Relaxed structures from a DFT study of the reaction Si-O + H2O → Si-OH + H-O of one molecule with one Si-O bond in amorphous Na2Si2O5

They can include metastable forms, forms that only their symmetry keeps from distorting, and reference structures, such as a clean host or a free molecule. Many lattices were held, and may come from another functional. Learned potentials proposed many of the starting structures, and made any amorphous part.

A cell of the film after the reaction (2 H, 24 Na, 61 O and 24 Si atoms), relaxed in r2SCAN+rVV10:
111
Lattice="10.5863 -0.2178 0.1913 -0.2059 11.5864 0.1078 0.2022 0.1109 12.012" pbc="T T T"
Na 1.034 5.773 0.128
Si 6.329 2.983 0.219
O 6.287 1.311 0.27
O 2.318 0.763 0.807
O 4.876 3.408 0.872
O 3.829 8.013 1.194
O 10.025 2.341 1.303
O 7.482 3.399 1.315
Si 9.117 3.622 1.257
Si 4.079 4.855 1.279
O 2.506 4.652 1.445
O 9.003 9.713 1.397
H 2.187 10.974 1.433
Na 10.147 0.148 1.488
O 2.003 9.974 1.639
Na 4.312 1.222 1.669
Na 1.704 2.651 1.833
O 8.695 7.209 2.264
Si 2.869 8.771 2.254
O 9.402 4.594 2.575
O 4.827 5.457 2.555
Si 8.775 8.833 2.672
O 1.697 7.737 2.793
H 5.714 10.868 2.819
Na 5.681 7.452 2.992
O 4.896 11.283 3.123
Na 5.868 3.579 3.187
Si 8.997 5.989 3.281
O 3.711 2.607 3.465
O 3.861 9.071 3.467
O 7.396 9.105 3.531
O 10.058 8.901 3.736
Na 3.019 4.992 3.891
Si 0.566 7.976 3.94
O 7.692 5.805 4.226
O 10.317 6.344 4.187
O 3.299 0.115 4.53
Si 4.155 10.393 4.478
Si 3.774 1.655 4.732
Na 10.4 3.624 4.676
O 8.04 11.24 4.879
Si 7.197 9.841 5.028
O 6.988 3.487 5.121
O 5.624 10.174 5.221
O 5.271 1.575 5.422
O 10.006 1.633 5.392
O 1.147 8.239 5.403
Si 7.655 4.924 5.623
O 3.397 9.592 5.788
Si 8.966 0.581 5.946
O 2.795 2.233 5.922
O 1.473 4.503 5.926
Na 1.234 0.452 6.238
Si 6.446 2.348 6.166
O 7.569 8.902 6.247
O 4.088 4.576 6.273
O 9.052 4.702 6.282
Na 0.278 6.26 6.498
Si 2.694 3.736 6.553
O 6.499 5.633 6.573
Si 2.174 8.927 6.607
O 7.62 1.379 6.7
Na 9.815 9.14 6.666
Na 5.012 8.667 7.039
O 9.303 11.218 7.204
Na 10.198 3.027 7.419
Si 5.321 4.768 7.351
O 1.304 10.005 7.397
O 5.948 3.214 7.484
O 2.761 7.765 7.541
Na 7.658 7.326 7.814
O 9.843 7.412 8.018
Na 7.366 10.793 8.12
O 2.682 3.461 8.201
O 3.417 0.877 8.308
O 0.785 1.566 8.292
O 4.937 5.377 8.745
Si 2.223 1.963 8.752
Na 7.562 2.577 9.031
Na 2.709 6.136 9.019
O 4.763 10.21 9.069
Na 10.496 10.77 9.059
Si 4.21 0.011 9.415
Na 2.002 8.993 9.444
O 7.081 8.961 9.397
O 9.465 3.6 9.521
Si 9.945 7.219 9.576
O 0.353 6.08 9.795
O 5.386 1.005 9.977
Na 4.507 3.487 10.058
O 8.598 6.243 10.073
O 8.028 0.545 10.187
Si 5.778 9.394 10.16
O 2.387 2.045 10.406
Si 9.592 4.923 10.352
Na 6.367 5.96 10.434
O 10.274 8.522 10.422
Na 10.04 1.674 10.524
O 2.944 11.134 10.67
O 6.697 3.685 10.787
O 5.027 8.109 10.766
Si 6.643 0.481 10.948
O 2.462 7.492 11.129
Na 8.589 9.854 11.214
O 0.408 11.658 11.208
Si 2.09 0.638 11.298
O 6.047 10.491 11.38
Si 3.912 7.419 11.736
O 4.535 5.899 11.914
O 9.678 4.697 11.988
Na 0.619 9.401 12.107

A cell of the film after the gas was taken out (24 Na, 60 O and 24 Si atoms), relaxed in r2SCAN+rVV10:
108
Lattice="10.5863 -0.2178 0.1913 -0.2059 11.5864 0.1078 0.2022 0.1109 12.012" pbc="T T T"
Na 1.034 5.897 0.448
O 4.699 3.211 0.672
O 1.827 0.824 0.993
O 7.373 3.458 1.043
O 9.859 2.341 1.077
Si 9.004 3.66 1.076
Si 4.079 4.698 1.215
O 3.805 7.83 1.349
O 9.203 9.622 1.363
Na 10.156 0.149 1.538
Na 4.044 1.01 1.603
O 2.541 4.642 1.655
Na 1.413 2.792 1.758
O 5.133 5.233 2.265
O 8.604 7.17 2.258
O 9.25 4.529 2.488
Si 8.766 8.803 2.628
O 1.517 7.702 2.674
Si 3.141 8.076 2.808
Na 5.964 7.131 2.92
Na 6.104 3.405 3.005
O 3.096 9.701 3.058
Si 8.902 5.916 3.24
O 7.356 9.181 3.353
O 4.027 2.619 3.508
O 9.936 8.809 3.817
Na 3.531 5.036 3.937
Si 0.47 7.873 3.906
O 3.906 7.319 3.96
O 7.599 5.758 4.198
O 10.224 6.235 4.154
O 5.299 10.524 4.2
O 3.215 0.255 4.38
Si 3.706 10.38 4.401
Si 6.786 10.019 4.681
Si 3.799 1.726 4.782
Na 10.36 3.632 4.804
O 7.705 11.37 4.817
O 6.793 3.474 5.125
O 1.103 8.152 5.341
O 9.87 1.568 5.35
Si 7.502 4.902 5.611
O 5.168 1.455 5.659
O 3.337 9.557 5.731
Si 8.769 0.573 5.905
O 2.705 2.29 5.862
O 6.72 9.097 5.973
Na 4.629 7.689 6.111
Na 1.052 0.546 6.208
Si 6.336 2.371 6.249
O 1.251 4.43 6.226
O 3.931 4.6 6.324
O 8.879 4.651 6.298
Na 9.679 9.156 6.439
O 6.322 5.676 6.495
Na 0.116 6.237 6.619
Si 2.037 8.915 6.558
Si 2.57 3.716 6.67
O 7.561 1.462 6.758
O 9.036 11.112 7.106
O 1.151 10.054 7.205
Si 5.194 4.808 7.374
Na 10.082 2.99 7.486
O 5.862 3.29 7.53
O 2.611 7.785 7.507
Na 7.271 7.584 7.627
Na 6.928 10.648 7.813
O 9.473 7.501 7.86
O 0.781 1.526 8.268
O 2.708 3.367 8.289
O 3.435 0.863 8.654
O 4.81 5.522 8.712
Si 2.162 1.915 8.898
Na 7.516 2.504 9.026
Na 10.266 10.774 9.021
Na 2.585 6.313 9.099
O 6.827 8.99 9.296
Si 9.752 7.264 9.401
Na 1.949 9.273 9.421
O 0.232 6.136 9.494
O 5.955 0.704 9.622
O 9.388 3.582 9.583
O 4.35 10.107 9.568
Si 4.414 0.134 9.71
O 8.5 6.256 10.038
Na 4.214 3.82 10.192
Si 9.558 4.979 10.277
O 10.178 8.52 10.271
Si 5.656 9.332 10.282
Na 6.286 5.971 10.4
O 8.453 0.354 10.502
O 2.107 2.139 10.541
O 6.47 3.656 10.602
Na 10.207 1.756 10.668
O 1.13 11.183 10.835
Si 6.943 0.32 10.942
O 5.108 8 11.015
O 3.87 0.386 11.219
O 2.422 7.609 11.221
Na 8.529 9.637 11.254
Si 2.237 0.691 11.456
O 6.207 10.391 11.453
O 4.284 5.752 11.818
Si 3.858 7.36 11.844
O 9.725 4.832 11.931
Si 6.396 3.018 12.032
Na 0.746 9.253 11.976
O 6.511 1.369 12.13
